Relaxed structures from a DFT study of interstitial H at the intrinsic stacking fault on (111) in Ru (Fm-3m)

They can include metastable forms, forms that only their symmetry keeps from distorting, and reference structures, such as a clean host or a free molecule. Many lattices were held, and may come from another functional. Learned potentials proposed many of the starting structures, and made any amorphous part.

A periodic cell with the fault and a point defect at one site (1 H and 132 Ru atoms), relaxed in r2SCAN:
133
Lattice="8.0307 -4.6366 0 0 9.2731 0 0 0 23.9451" pbc="T T T"
Ru 4.015 -2.318 0.045
Ru 6.692 -2.318 0.044
Ru 0 0 0.045
Ru 2.677 0 0.046
Ru 5.354 0 0.045
Ru 1.338 2.318 0.045
Ru 4.015 2.318 0.045
Ru 6.692 2.318 0.044
Ru 0 4.636 0.044
Ru 2.677 4.636 0.044
Ru 5.354 4.636 0.044
Ru 1.339 6.955 0.045
Ru 5.354 -3.091 2.229
Ru 1.339 -0.773 2.229
Ru 4.015 -0.773 2.229
Ru 6.692 -0.773 2.229
Ru 0 1.545 2.227
Ru 2.677 1.545 2.229
Ru 5.354 1.545 2.227
Ru 1.339 3.863 2.229
Ru 4.015 3.863 2.229
Ru 6.693 3.864 2.229
Ru 0 6.182 2.229
Ru 2.677 6.182 2.227
Ru 6.689 -3.862 4.415
Ru 5.353 -1.545 4.418
Ru 8.027 -1.543 4.415
Ru 1.338 0.773 4.419
Ru 4.016 0.773 4.419
Ru 6.696 0.775 4.415
Ru 2.677 3.091 4.418
Ru 5.358 3.093 4.415
Ru 1.338 5.405 4.415
Ru 4.015 5.405 4.415
Ru 0 7.728 4.418
Ru 2.677 7.727 4.419
Ru 8.03 -4.632 6.593
Ru 6.698 -2.322 6.59
Ru 2.677 0 6.578
Ru 5.355 0.005 6.593
Ru 1.334 2.317 6.593
Ru 4.02 2.317 6.593
Ru 6.687 2.315 6.59
Ru 0 4.636 6.589
Ru 2.677 4.643 6.59
Ru 5.354 4.636 6.589
Ru 1.342 6.951 6.593
Ru 4.012 6.951 6.593
Ru 5.357 -3.085 8.803
Ru 8.022 -3.086 8.794
Ru 4.062 -0.8 8.77
Ru 6.689 -0.778 8.803
Ru 2.677 1.599 8.77
Ru 5.362 1.55 8.794
Ru 8.028 1.551 8.803
Ru 1.345 3.863 8.803
Ru 4.009 3.863 8.803
Ru 6.696 3.858 8.803
Ru 2.677 6.172 8.794
Ru 1.292 8.473 8.77
H 2.677 0 9.802
Ru 6.693 -3.863 10.966
Ru 5.359 -1.549 10.969
Ru 8.03 -1.547 10.966
Ru 1.316 0.786 10.989
Ru 4.038 0.786 10.989
Ru 6.692 0.774 10.966
Ru 2.677 3.097 10.969
Ru 5.355 3.09 10.966
Ru 8.025 3.088 10.969
Ru 1.34 5.409 10.966
Ru 4.014 5.409 10.966
Ru 2.677 7.702 10.989
Ru 5.355 -3.092 13.076
Ru 8.027 -3.089 13.078
Ru 4.02 -0.775 13.082
Ru 6.693 -0.773 13.076
Ru 5.357 1.547 13.078
Ru 2.677 1.55 13.082
Ru 1.338 3.865 13.076
Ru 4.016 3.865 13.076
Ru 6.691 3.864 13.076
Ru -0.001 6.181 13.076
Ru 2.677 6.178 13.078
Ru 1.334 8.498 13.082
Ru 2.677 -1.544 15.238
Ru 5.354 -1.546 15.237
Ru 1.34 0.772 15.238
Ru 4.014 0.772 15.238
Ru 6.693 0.771 15.238
Ru 0.001 3.092 15.238
Ru 2.677 3.092 15.237
Ru 5.353 3.092 15.238
Ru 1.337 5.41 15.238
Ru 4.017 5.41 15.238
Ru 6.692 5.407 15.238
Ru 0 7.727 15.237
Ru 4.016 -2.319 17.445
Ru 6.693 -2.319 17.445
Ru -0.001 0 17.445
Ru 2.677 0 17.443
Ru 5.355 0 17.445
Ru 1.338 2.319 17.445
Ru 4.016 2.319 17.445
Ru 6.691 2.318 17.445
Ru 0 4.636 17.446
Ru 2.677 4.638 17.445
Ru 5.354 4.636 17.446
Ru 1.338 6.954 17.445
Ru 5.354 -3.091 19.616
Ru 1.339 -0.773 19.617
Ru 4.015 -0.773 19.617
Ru 6.692 -0.773 19.616
Ru 0 1.545 19.616
Ru 2.677 1.545 19.617
Ru 5.354 1.545 19.616
Ru 1.339 3.864 19.616
Ru 4.015 3.864 19.616
Ru 6.692 3.864 19.616
Ru 0 6.182 19.616
Ru 2.677 6.182 19.616
Ru 6.693 -3.864 21.806
Ru 2.677 -1.546 21.805
Ru 5.354 -1.546 21.806
Ru 1.338 0.773 21.805
Ru 4.016 0.773 21.805
Ru 6.692 0.773 21.806
Ru 0 3.091 21.806
Ru 2.677 3.091 21.806
Ru 5.354 3.091 21.806
Ru 1.339 5.409 21.806
Ru 4.015 5.409 21.806
Ru 0 7.728 21.806

A periodic cell with the fault and a point defect at one site (1 H and 132 Ru atoms), relaxed in r2SCAN:
133
Lattice="8.0307 -4.6366 0 0 9.2731 0 0 0 23.9451" pbc="T T T"
Ru 4.015 -2.318 0.045
Ru 6.692 -2.318 0.045
Ru 0 0 0.045
Ru 2.677 0 0.045
Ru 5.354 0 0.045
Ru 1.338 2.318 0.045
Ru 4.015 2.318 0.045
Ru 6.692 2.318 0.045
Ru 0 4.636 0.045
Ru 2.677 4.636 0.045
Ru 5.354 4.636 0.045
Ru 1.338 6.955 0.045
Ru 5.353 -3.091 2.228
Ru 1.338 -0.773 2.23
Ru 4.015 -0.773 2.228
Ru 6.692 -0.773 2.23
Ru 0 1.545 2.228
Ru 2.677 1.545 2.228
Ru 5.354 1.546 2.228
Ru 1.338 3.864 2.228
Ru 4.015 3.864 2.23
Ru 6.692 3.863 2.228
Ru 0 6.182 2.228
Ru 2.677 6.182 2.228
Ru 6.692 -3.864 4.416
Ru 2.676 -1.546 4.417
Ru 5.354 -1.545 4.417
Ru 1.338 0.772 4.418
Ru 4.015 0.773 4.416
Ru 6.692 0.772 4.417
Ru 0 3.091 4.418
Ru 2.677 3.091 4.418
Ru 5.354 3.091 4.417
Ru 1.338 5.409 4.416
Ru 4.015 5.409 4.417
Ru 0 7.727 4.417
Ru 4.015 -2.318 6.592
Ru 6.691 -2.318 6.589
Ru 2.677 -0.001 6.589
Ru 5.351 0.002 6.587
Ru 8.03 0 6.589
Ru 1.338 2.318 6.592
Ru 4.016 2.319 6.589
Ru 6.692 2.318 6.592
Ru 2.678 4.637 6.589
Ru 5.357 4.638 6.587
Ru 1.338 6.951 6.587
Ru 0 9.272 6.589
Ru 8.026 -3.094 8.794
Ru 4.017 -0.773 8.797
Ru 6.691 -0.772 8.792
Ru 2.681 1.543 8.794
Ru 5.355 1.544 8.797
Ru 1.338 3.869 8.794
Ru 4.017 3.865 8.792
Ru 6.691 3.863 8.797
Ru 0 6.183 8.797
Ru 2.676 6.183 8.797
Ru 5.353 6.181 8.797
Ru 1.338 8.498 8.792
Ru 8.001 -1.529 10.938
Ru 1.338 0.738 10.938
Ru 2.706 3.108 10.938
Ru 5.353 -1.544 10.963
Ru 4.023 0.768 10.958
Ru 6.69 0.772 10.963
Ru 5.354 3.093 10.963
Ru 1.338 5.418 10.958
Ru 4.017 5.409 10.963
Ru 6.685 5.405 10.958
Ru 0.001 7.726 10.963
Ru 2.675 7.726 10.963
H 1.338 2.318 12.017
Ru 8.001 -3.108 13.097
Ru 4.017 -0.772 13.071
Ru 6.685 -0.769 13.077
Ru 2.706 1.528 13.097
Ru 5.354 1.544 13.071
Ru 1.338 3.898 13.097
Ru 4.023 3.868 13.077
Ru 6.69 3.864 13.071
Ru 0.001 6.183 13.071
Ru 2.675 6.183 13.071
Ru 5.353 6.18 13.071
Ru 1.338 8.492 13.077
Ru 5.353 -1.545 15.238
Ru 8.026 -1.543 15.24
Ru 1.338 0.767 15.24
Ru 4.017 0.772 15.242
Ru 6.691 0.773 15.238
Ru 2.681 3.093 15.24
Ru 5.355 3.092 15.238
Ru 1.338 5.411 15.242
Ru 4.017 5.41 15.238
Ru 6.691 5.408 15.242
Ru 0 7.726 15.238
Ru 2.676 7.726 15.238
Ru 4.015 -2.318 17.442
Ru 6.691 -2.319 17.445
Ru 2.678 -0.001 17.445
Ru 5.357 -0.002 17.447
Ru 1.338 2.318 17.442
Ru 4.016 2.318 17.445
Ru 6.692 2.318 17.442
Ru 0 4.637 17.445
Ru 2.677 4.637 17.445
Ru 5.351 4.635 17.447
Ru 8.03 4.636 17.445
Ru 1.338 6.958 17.447
Ru 5.354 -3.091 19.618
Ru 1.338 -0.772 19.619
Ru 4.015 -0.773 19.618
Ru 6.692 -0.773 19.619
Ru 0 1.545 19.617
Ru 2.677 1.545 19.617
Ru 5.354 1.545 19.618
Ru 1.338 3.864 19.617
Ru 4.015 3.863 19.619
Ru 6.692 3.864 19.618
Ru 0 6.182 19.618
Ru 2.676 6.182 19.618
Ru 6.692 -3.864 21.805
Ru 2.677 -1.546 21.806
Ru 5.353 -1.546 21.806
Ru 1.338 0.773 21.806
Ru 4.015 0.773 21.805
Ru 6.692 0.773 21.806
Ru 0 3.091 21.806
Ru 2.677 3.091 21.806
Ru 5.354 3.091 21.806
Ru 1.338 5.409 21.805
Ru 4.015 5.409 21.806
Ru 0 7.727 21.806

A periodic cell with the fault and a point defect at one site (1 H and 132 Ru atoms), relaxed in r2SCAN:
133
Lattice="8.0307 -4.6366 0 0 9.2731 0 0 0 23.9451" pbc="T T T"
Ru 4.015 -2.319 0.043
Ru 6.693 -2.319 0.046
Ru 0 0 0.045
Ru 2.677 0 0.045
Ru 5.354 0 0.043
Ru 1.339 2.318 0.045
Ru 4.015 2.318 0.046
Ru 6.693 2.318 0.043
Ru 0 4.637 0.043
Ru 2.677 4.637 0.043
Ru 5.354 4.637 0.043
Ru 1.339 6.955 0.046
Ru 5.354 -3.091 2.227
Ru 1.339 -0.773 2.226
Ru 4.016 -0.773 2.226
Ru 6.692 -0.773 2.227
Ru 0 1.546 2.226
Ru 2.677 1.546 2.226
Ru 5.354 1.546 2.227
Ru 1.339 3.864 2.226
Ru 4.016 3.863 2.227
Ru 6.692 3.864 2.226
Ru 0.001 6.182 2.227
Ru 2.677 6.182 2.227
Ru 6.692 -3.863 4.416
Ru 2.677 -1.546 4.416
Ru 5.343 -1.539 4.41
Ru 1.339 0.773 4.42
Ru 4.016 0.773 4.416
Ru 6.692 0.773 4.422
Ru 0 3.091 4.416
Ru 2.678 3.091 4.416
Ru 5.365 3.097 4.41
Ru 1.339 5.397 4.41
Ru 4.016 5.409 4.422
Ru 0 7.727 4.416
Ru 6.689 -2.316 6.586
Ru 0.005 0.003 6.584
Ru 2.673 0.003 6.584
Ru 5.36 0.003 6.588
Ru 8.026 0.004 6.588
Ru 1.339 2.313 6.584
Ru 4.019 2.32 6.586
Ru 6.692 2.312 6.588
Ru 2.682 4.64 6.588
Ru 5.348 4.639 6.588
Ru 4.016 6.948 6.588
Ru 1.339 6.95 6.586
Ru 5.353 -3.08 8.804
Ru 7.924 -3.029 8.755
Ru 4.018 -0.774 8.807
Ru 6.682 -0.778 8.804
Ru 2.784 1.607 8.755
Ru 5.355 1.557 8.804
Ru 1.339 3.866 8.807
Ru 4.026 3.859 8.804
Ru 6.69 3.862 8.807
Ru 0.009 6.176 8.804
Ru 2.668 6.176 8.804
Ru 1.339 8.377 8.755
H 1.339 0.773 9.289
Ru 6.692 -3.862 10.969
Ru 5.351 -1.544 10.971
Ru 8.029 -1.546 10.969
Ru 4.016 0.774 10.969
Ru 6.692 0.773 10.968
Ru 2.679 3.091 10.969
Ru 5.357 3.093 10.971
Ru 1.339 5.406 10.971
Ru 4.016 5.409 10.968
Ru 0.001 7.726 10.969
Ru 2.676 7.726 10.969
Ru 1.339 0.773 11.058
Ru 5.353 -3.091 13.075
Ru 8.021 -3.085 13.09
Ru 4.016 -0.773 13.084
Ru 6.692 -0.772 13.075
Ru 5.355 1.545 13.075
Ru 2.687 1.551 13.09
Ru 1.339 3.865 13.084
Ru 4.016 3.864 13.075
Ru 6.692 3.863 13.084
Ru 0 6.181 13.075
Ru 2.678 6.181 13.075
Ru 1.339 8.488 13.09
Ru 2.682 -1.544 15.24
Ru 5.351 -1.544 15.241
Ru 1.339 0.773 15.245
Ru 4.016 0.767 15.24
Ru 6.692 0.773 15.24
Ru 0.004 3.094 15.24
Ru 2.673 3.094 15.24
Ru 5.357 3.093 15.241
Ru 8.026 3.093 15.24
Ru 1.339 5.406 15.241
Ru 4.016 5.409 15.24
Ru 6.692 5.404 15.24
Ru 6.693 -2.318 17.448
Ru 0.001 0.001 17.446
Ru 2.676 0.001 17.446
Ru 5.357 0 17.447
Ru 8.03 0.003 17.447
Ru 1.339 2.317 17.446
Ru 4.015 2.318 17.448
Ru 6.691 2.316 17.447
Ru 2.678 4.639 17.447
Ru 5.351 4.636 17.447
Ru 1.339 6.955 17.448
Ru 4.017 6.952 17.447
Ru 5.354 -3.092 19.616
Ru 1.339 -0.773 19.618
Ru 4.016 -0.773 19.617
Ru 6.693 -0.773 19.616
Ru 0 1.545 19.618
Ru 2.677 1.545 19.618
Ru 5.354 1.545 19.616
Ru 1.339 3.864 19.617
Ru 4.015 3.864 19.616
Ru 6.692 3.864 19.617
Ru 0 6.183 19.616
Ru 2.677 6.183 19.616
Ru 6.692 -3.864 21.807
Ru 2.677 -1.546 21.807
Ru 5.354 -1.546 21.807
Ru 1.339 0.773 21.804
Ru 4.016 0.773 21.807
Ru 6.692 0.773 21.806
Ru 0 3.091 21.807
Ru 2.677 3.091 21.807
Ru 5.354 3.091 21.807
Ru 1.339 5.409 21.807
Ru 4.016 5.409 21.806
Ru 0 7.727 21.807

A periodic cell with the fault and a point defect at one site (1 H and 132 Ru atoms), relaxed in r2SCAN:
133
Lattice="8.0307 -4.6366 0 0 9.2731 0 0 0 23.9451" pbc="T T T"
Ru 4.016 -2.318 0.044
Ru 6.692 -2.318 0.043
Ru 0 0 0.045
Ru 2.677 0 0.045
Ru 5.354 0 0.044
Ru 1.339 2.318 0.045
Ru 4.016 2.318 0.043
Ru 6.692 2.319 0.044
Ru 0.001 4.636 0.044
Ru 2.677 4.636 0.044
Ru 5.354 4.636 0.044
Ru 1.339 6.954 0.043
Ru 5.352 -3.089 2.228
Ru 1.339 -0.774 2.23
Ru 4.016 -0.773 2.228
Ru 6.69 -0.772 2.228
Ru -0.001 1.546 2.23
Ru 2.678 1.546 2.23
Ru 5.356 1.547 2.228
Ru 1.339 3.864 2.228
Ru 4.018 3.865 2.228
Ru 6.692 3.864 2.228
Ru 0.001 6.179 2.228
Ru 2.677 6.179 2.228
Ru 6.691 -3.859 4.421
Ru 5.358 -1.548 4.418
Ru 8.026 -1.547 4.421
Ru 1.339 0.773 4.411
Ru 4.017 0.777 4.421
Ru 6.692 0.773 4.42
Ru 2.682 3.09 4.421
Ru 5.35 3.089 4.418
Ru 1.339 5.413 4.418
Ru 4.016 5.409 4.42
Ru 0.003 7.724 4.421
Ru 2.674 7.724 4.421
Ru 4.017 -2.315 6.597
Ru 6.685 -2.314 6.593
Ru 2.712 -0.02 6.568
Ru 5.352 -0.003 6.597
Ru 4.023 2.323 6.593
Ru 6.691 2.321 6.597
Ru 1.339 2.359 6.568
Ru 0.003 4.636 6.597
Ru 2.674 4.636 6.597
Ru 5.356 4.634 6.597
Ru 7.996 4.616 6.568
Ru 1.339 6.946 6.593
H 1.339 0.773 7.689
Ru 5.358 -3.086 8.804
Ru 7.996 -3.071 8.831
Ru 4.023 -0.777 8.81
Ru 6.691 -0.779 8.804
Ru 2.712 1.566 8.831
Ru 5.35 1.55 8.804
Ru 1.339 3.873 8.81
Ru 4.017 3.858 8.804
Ru 6.685 3.859 8.81
Ru 0.006 6.184 8.804
Ru 2.671 6.184 8.804
Ru 1.339 8.46 8.831
Ru 2.68 -1.547 10.97
Ru 5.353 -1.545 10.972
Ru 1.339 0.773 10.977
Ru 4.019 0.771 10.97
Ru 6.692 0.773 10.969
Ru 0 3.094 10.97
Ru 2.677 3.094 10.97
Ru 5.355 3.091 10.972
Ru 8.028 3.089 10.97
Ru 1.339 5.409 10.972
Ru 4.016 5.409 10.969
Ru 6.689 5.408 10.97
Ru 5.354 -3.091 13.076
Ru 4.016 -0.773 13.081
Ru 6.692 -0.773 13.076
Ru -0.001 1.546 13.077
Ru 2.678 1.546 13.077
Ru 5.354 1.546 13.076
Ru 1.339 3.864 13.081
Ru 4.016 3.864 13.076
Ru 6.692 3.864 13.081
Ru 0 6.182 13.076
Ru 2.677 6.182 13.076
Ru 1.339 8.499 13.077
Ru 2.678 -1.545 15.238
Ru 5.352 -1.544 15.24
Ru 1.339 0.773 15.236
Ru 4.016 0.772 15.238
Ru 6.692 0.773 15.237
Ru 0.001 3.092 15.238
Ru 2.676 3.092 15.238
Ru 5.356 3.092 15.24
Ru 8.03 3.091 15.238
Ru 1.339 5.407 15.24
Ru 4.016 5.409 15.237
Ru 6.692 5.408 15.238
Ru 4.016 -2.319 17.444
Ru 6.693 -2.318 17.444
Ru 0.001 0.001 17.444
Ru 2.676 0.001 17.444
Ru 5.355 0 17.444
Ru 1.339 2.317 17.444
Ru 4.015 2.318 17.444
Ru 6.692 2.318 17.444
Ru 0 4.637 17.444
Ru 2.677 4.637 17.444
Ru 5.353 4.636 17.444
Ru 1.339 6.955 17.444
Ru 5.354 -3.091 19.616
Ru 1.339 -0.773 19.614
Ru 4.016 -0.773 19.614
Ru 6.693 -0.772 19.616
Ru 0 1.545 19.614
Ru 2.677 1.545 19.614
Ru 5.354 1.545 19.616
Ru 1.339 3.864 19.614
Ru 4.015 3.864 19.616
Ru 6.692 3.864 19.614
Ru 0 6.182 19.616
Ru 2.677 6.182 19.616
Ru 6.693 -3.864 21.806
Ru 2.677 -1.545 21.806
Ru 5.354 -1.545 21.805
Ru 1.339 0.773 21.806
Ru 4.015 0.772 21.806
Ru 6.692 0.773 21.804
Ru 0.001 3.091 21.806
Ru 2.677 3.091 21.806
Ru 5.354 3.091 21.805
Ru 1.339 5.409 21.805
Ru 4.016 5.409 21.804
Ru 0 7.728 21.806

A periodic cell with the fault and a point defect at one site (1 H and 132 Ru atoms), relaxed in r2SCAN:
133
Lattice="8.0307 -4.6366 0 0 9.2731 0 0 0 23.9451" pbc="T T T"
Ru 4.017 -2.315 0.046
Ru 6.685 -2.314 0.04
Ru 2.712 -0.02 0.014
Ru 5.352 -0.003 0.046
Ru 4.023 2.323 0.04
Ru 6.691 2.322 0.046
Ru 1.339 2.359 0.014
Ru 0.004 4.636 0.046
Ru 2.674 4.636 0.046
Ru 5.356 4.634 0.046
Ru 7.996 4.616 0.014
Ru 1.339 6.946 0.04
H 1.339 0.773 1.144
Ru 5.357 -3.087 2.229
Ru 4.023 -0.777 2.235
Ru 6.691 -0.777 2.229
Ru 5.351 1.549 2.229
Ru 1.339 3.872 2.235
Ru 4.017 3.859 2.229
Ru 6.685 3.86 2.235
Ru 0.005 6.183 2.229
Ru 2.673 6.183 2.229
Ru 7.994 -3.07 2.261
Ru 2.714 1.567 2.261
Ru 1.339 8.458 2.261
Ru 2.682 -1.544 4.424
Ru 5.349 -1.542 4.428
Ru 1.339 0.773 4.435
Ru 4.017 0.768 4.424
Ru 6.693 0.773 4.426
Ru 0.004 3.094 4.424
Ru 2.674 3.094 4.424
Ru 5.36 3.094 4.428
Ru 8.026 3.093 4.424
Ru 1.339 5.403 4.428
Ru 4.016 5.409 4.426
Ru 6.691 5.405 4.424
Ru 4.019 -2.32 6.599
Ru 6.692 -2.318 6.598
Ru 2.678 0 6.597
Ru 5.357 -0.002 6.599
Ru 1.339 2.32 6.597
Ru 4.016 2.318 6.598
Ru 6.689 2.317 6.599
Ru 0.001 4.64 6.599
Ru 2.677 4.64 6.599
Ru 5.351 4.635 6.599
Ru 8.03 4.636 6.597
Ru 1.339 6.955 6.598
Ru 5.355 -3.091 8.804
Ru 1.339 -0.773 8.803
Ru 4.015 -0.773 8.805
Ru 6.692 -0.773 8.804
Ru 0 1.546 8.803
Ru 2.677 1.546 8.803
Ru 5.354 1.546 8.804
Ru 1.339 3.864 8.805
Ru 4.016 3.863 8.804
Ru 6.693 3.864 8.805
Ru 0.001 6.182 8.804
Ru 2.677 6.182 8.804
Ru 6.693 -3.864 10.964
Ru 2.677 -1.545 10.964
Ru 5.354 -1.545 10.965
Ru 1.339 0.773 10.964
Ru 4.015 0.773 10.964
Ru 6.693 0.773 10.966
Ru 0.001 3.091 10.964
Ru 2.677 3.091 10.964
Ru 5.354 3.091 10.965
Ru 1.339 5.409 10.965
Ru 4.016 5.409 10.966
Ru 0 7.728 10.964
Ru 5.354 -3.091 13.071
Ru 1.339 -0.773 13.07
Ru 4.015 -0.773 13.071
Ru 6.693 -0.773 13.071
Ru 0 1.546 13.07
Ru 2.677 1.546 13.07
Ru 5.354 1.545 13.071
Ru 1.339 3.864 13.071
Ru 4.015 3.864 13.071
Ru 6.693 3.864 13.071
Ru 0 6.182 13.071
Ru 2.677 6.182 13.071
Ru 6.693 -3.864 15.232
Ru 2.677 -1.545 15.232
Ru 5.354 -1.545 15.232
Ru 1.339 0.773 15.233
Ru 4.016 0.773 15.232
Ru 6.693 0.773 15.231
Ru 0 3.091 15.232
Ru 2.677 3.091 15.232
Ru 5.355 3.091 15.232
Ru 1.339 5.409 15.232
Ru 4.016 5.409 15.231
Ru 0 7.728 15.232
Ru 4.016 -2.318 17.438
Ru 6.693 -2.318 17.437
Ru 0 0 17.438
Ru 2.677 0 17.438
Ru 5.354 0 17.438
Ru 1.339 2.318 17.438
Ru 4.016 2.318 17.437
Ru 6.693 2.319 17.438
Ru 0.001 4.636 17.438
Ru 2.677 4.636 17.438
Ru 5.355 4.636 17.438
Ru 1.339 6.955 17.437
Ru 5.351 -3.089 19.608
Ru 1.339 -0.773 19.611
Ru 4.015 -0.773 19.61
Ru 6.689 -0.771 19.608
Ru 0 1.546 19.611
Ru 2.678 1.546 19.611
Ru 5.357 1.547 19.608
Ru 1.339 3.864 19.61
Ru 4.019 3.866 19.608
Ru 6.693 3.864 19.61
Ru 0 6.178 19.608
Ru 2.677 6.178 19.608
Ru 6.691 -3.859 21.802
Ru 5.359 -1.548 21.798
Ru 8.027 -1.547 21.802
Ru 1.339 0.773 21.792
Ru 4.017 0.777 21.802
Ru 6.693 0.773 21.801
Ru 2.682 3.09 21.802
Ru 5.349 3.088 21.798
Ru 1.339 5.416 21.798
Ru 4.016 5.409 21.801
Ru 0.003 7.724 21.802
Ru 2.674 7.724 21.802

A periodic cell with the fault and a point defect at one site (1 H and 132 Ru atoms), relaxed in r2SCAN:
133
Lattice="8.0307 -4.6366 0 0 9.2731 0 0 0 23.9451" pbc="T T T"
Ru 6.689 -2.316 0.034
Ru 0.003 0.002 0.037
Ru 2.675 0.002 0.037
Ru 5.359 0.002 0.038
Ru 8.027 0.003 0.038
Ru 1.339 2.315 0.037
Ru 4.02 2.32 0.034
Ru 6.692 2.313 0.038
Ru 2.681 4.64 0.038
Ru 5.349 4.638 0.038
Ru 4.017 6.95 0.038
Ru 1.339 6.95 0.034
Ru 5.352 -3.084 2.232
Ru 7.932 -3.034 2.187
Ru 4.015 -0.772 2.236
Ru 6.686 -0.775 2.232
Ru 2.777 1.603 2.187
Ru 5.356 1.553 2.232
Ru 1.339 3.863 2.236
Ru 4.023 3.862 2.232
Ru 6.694 3.864 2.236
Ru 0.006 6.177 2.232
Ru 2.672 6.177 2.232
Ru 1.339 8.385 2.187
H 1.339 0.773 2.787
Ru 2.686 -1.544 4.423
Ru 5.347 -1.541 4.426
Ru 4.019 0.765 4.423
Ru 6.693 0.773 4.425
Ru 0.006 3.098 4.423
Ru 2.672 3.098 4.423
Ru 5.361 3.095 4.426
Ru 8.023 3.092 4.423
Ru 1.339 5.401 4.426
Ru 4.016 5.409 4.425
Ru 6.69 5.401 4.423
Ru 1.339 0.773 4.552
Ru 4.018 -2.318 6.6
Ru 6.689 -2.316 6.603
Ru 2.687 -0.006 6.606
Ru 5.354 -0.002 6.6
Ru 1.339 2.329 6.606
Ru 4.02 2.32 6.603
Ru 6.691 2.319 6.6
Ru 0.002 4.638 6.6
Ru 2.676 4.638 6.6
Ru 5.354 4.634 6.6
Ru 8.022 4.631 6.606
Ru 1.339 6.95 6.603
Ru 5.356 -3.092 8.805
Ru 4.021 -0.776 8.817
Ru 6.694 -0.774 8.805
Ru -0.001 1.546 8.809
Ru 2.678 1.546 8.809
Ru 5.353 1.545 8.805
Ru 1.339 3.869 8.817
Ru 4.014 3.863 8.805
Ru 6.688 3.861 8.817
Ru 0.001 6.184 8.805
Ru 2.677 6.184 8.805
Ru 1.339 8.499 8.809
Ru 6.692 -3.864 10.969
Ru 2.678 -1.546 10.969
Ru 5.355 -1.546 10.969
Ru 1.339 0.773 10.968
Ru 4.016 0.773 10.969
Ru 6.693 0.773 10.969
Ru 0 3.091 10.969
Ru 2.677 3.091 10.969
Ru 5.354 3.091 10.969
Ru 1.339 5.41 10.969
Ru 4.016 5.409 10.969
Ru 0 7.727 10.969
Ru 5.354 -3.092 13.074
Ru 1.339 -0.773 13.074
Ru 4.016 -0.773 13.074
Ru 6.693 -0.773 13.074
Ru 0 1.545 13.074
Ru 2.677 1.545 13.074
Ru 5.354 1.545 13.074
Ru 1.339 3.863 13.074
Ru 4.015 3.864 13.074
Ru 6.693 3.864 13.074
Ru 0 6.182 13.074
Ru 2.678 6.182 13.074
Ru 6.693 -3.864 15.234
Ru 2.677 -1.546 15.234
Ru 5.354 -1.545 15.235
Ru 1.339 0.773 15.234
Ru 4.016 0.773 15.234
Ru 6.693 0.773 15.236
Ru 0 3.091 15.234
Ru 2.678 3.091 15.234
Ru 5.354 3.091 15.235
Ru 1.339 5.409 15.235
Ru 4.016 5.409 15.236
Ru 0.001 7.727 15.234
Ru 4.015 -2.318 17.438
Ru 6.693 -2.318 17.442
Ru 0.001 0 17.44
Ru 2.677 0 17.44
Ru 5.354 0 17.438
Ru 1.339 2.318 17.44
Ru 4.016 2.318 17.442
Ru 6.693 2.318 17.438
Ru 0 4.636 17.438
Ru 2.678 4.636 17.438
Ru 5.354 4.637 17.438
Ru 1.339 6.955 17.442
Ru 5.354 -3.091 19.611
Ru 1.339 -0.773 19.611
Ru 4.016 -0.773 19.611
Ru 6.692 -0.773 19.611
Ru 0.001 1.545 19.611
Ru 2.677 1.545 19.611
Ru 5.354 1.546 19.611
Ru 1.339 3.864 19.611
Ru 4.016 3.864 19.611
Ru 6.692 3.864 19.611
Ru 0.001 6.182 19.611
Ru 2.677 6.182 19.611
Ru 6.692 -3.863 21.8
Ru 5.346 -1.541 21.794
Ru 8.03 -1.546 21.8
Ru 1.339 0.773 21.804
Ru 4.016 0.774 21.8
Ru 6.693 0.773 21.806
Ru 2.679 3.091 21.8
Ru 5.362 3.096 21.794
Ru 1.339 5.4 21.794
Ru 4.016 5.409 21.806
Ru 0.001 7.726 21.8
Ru 2.677 7.726 21.8
